Relaxed structures: AlAs0.25Sb0.75/Hg0.25Zn0.75Te on GaSb(110)

Each layer is strained to the substrate's lattice, and an alloy is one quasirandom cell.

A superlattice of the two layers (Al32As8Hg8Sb24Te32Zn24), relaxed in r2SCAN:
128
Lattice="8.6394 0 0 0 12.218 0 0 0 34.6902" pbc="T T T"
As 2.134 4.594 1.047
Al 0.108 6.043 1.04
Sb 6.497 10.787 0.976
Al 4.213 12.167 1.024
Sb 6.494 4.592 1.051
Al 4.199 6.005 1.086
As 2.133 10.806 1.121
Al 0.095 0.036 1.166
Al 2.063 3.112 3.05
As 0.062 1.577 3.126
Sb 4.28 1.592 3.098
Al 6.597 2.978 3.15
Sb 0.054 7.758 3.085
Sb 4.255 7.757 3.096
Al 6.473 9.22 3.096
Al 2.154 9.419 3.187
Al 4.192 0.006 5.237
Al 0.117 0.089 5.156
Sb 2.142 4.637 5.242
Sb 6.495 4.636 5.243
Al 0.014 6.21 5.24
Al 4.302 6.184 5.226
Sb 6.492 10.801 5.238
As 2.134 10.808 5.272
Sb 0.049 1.59 7.373
Sb 4.263 1.583 7.388
Al 6.477 3.075 7.387
Sb 0.053 7.75 7.396
Sb 4.261 7.747 7.388
Al 6.489 9.232 7.4
Al 2.141 9.421 7.383
Al 2.153 3.21 7.481
As 2.14 4.639 9.516
Sb 6.492 4.644 9.522
Al 0.117 6.117 9.504
Al 4.195 6.096 9.506
As 2.135 10.808 9.495
Sb 6.497 10.809 9.529
Al 4.207 12.203 9.507
Al 0.106 0.072 9.559
As 0.07 1.577 11.547
Al 2.067 3.115 11.503
Sb 4.276 1.589 11.613
Al 6.6 2.966 11.593
Sb 0.064 7.746 11.615
Sb 4.255 7.765 11.579
Al 6.484 9.205 11.628
Al 2.153 9.419 11.582
Al 0.114 0.1 13.573
Sb 2.152 4.637 13.699
Sb 6.49 4.649 13.671
Al 4.309 6.178 13.69
As 2.14 10.823 13.665
Al 4.203 0.025 13.764
Al 0.012 6.205 13.778
Sb 6.497 10.826 13.752
Sb 0.014 1.678 15.713
Al 2.163 9.283 15.654
Al 6.432 3.099 15.806
Sb 4.297 7.705 15.85
Al 2.214 3.116 15.872
Sb 0.026 7.736 15.93
Al 6.475 9.202 15.867
Sb 4.316 1.516 15.977
Hg 8.582 0.07 17.866
Te 2.234 10.615 17.947
Te 2.163 4.645 18.046
Te 6.475 4.622 17.983
Zn 4.32 6.206 17.981
Zn 8.635 6.186 18.014
Zn 4.345 12.169 18.055
Te 6.397 10.511 18.176
Hg 6.462 3.02 20.311
Te 4.421 7.419 20.342
Hg 2.163 9.063 20.313
Te 4.321 1.227 20.356
Te 8.637 1.29 20.411
Hg 2.178 3.01 20.352
Te 8.54 7.427 20.359
Zn 6.475 9.039 20.39
Te 6.468 4.565 22.648
Zn 4.334 6.066 22.597
Zn 8.624 6.057 22.619
Te 2.159 10.644 22.648
Te 6.481 10.556 22.578
Zn 4.344 12.109 22.622
Zn 8.615 12.106 22.616
Te 2.172 4.595 22.659
Te 0.009 1.539 24.669
Zn 6.473 2.988 24.737
Zn 2.169 9.066 24.746
Te 4.343 1.443 24.77
Zn 2.204 3 24.758
Te 0.002 7.583 24.77
Te 4.321 7.564 24.756
Zn 6.473 9.065 24.757
Te 6.483 4.542 26.854
Te 2.166 4.567 26.885
Zn 4.338 6.053 26.925
Zn 8.629 6.052 26.921
Te 2.253 10.557 26.889
Zn 4.345 12.108 26.916
Te 6.387 10.473 26.972
Hg 8.612 12.161 26.967
Te 4.323 1.235 29.174
Hg 2.198 3.047 29.238
Hg 6.44 3.065 29.225
Te 4.427 7.408 29.206
Te 8.544 7.44 29.177
Zn 6.472 9.053 29.199
Hg 2.179 9.072 29.275
Te 8.634 1.343 29.378
Zn 8.624 6.072 31.426
Te 6.475 10.532 31.404
Zn 4.339 12.094 31.421
Te 2.166 4.618 31.548
Zn 4.329 6.095 31.482
Zn 8.618 12.077 31.531
Te 6.468 4.575 31.572
Te 2.166 10.632 31.605
Te 4.28 1.505 33.536
Te 0.039 1.511 33.627
Te 0.047 7.63 33.586
Te 4.274 7.632 33.646
Zn 6.476 3.01 33.702
Zn 6.49 9.14 33.672
Zn 2.16 3.158 33.752
Zn 2.15 9.279 33.888
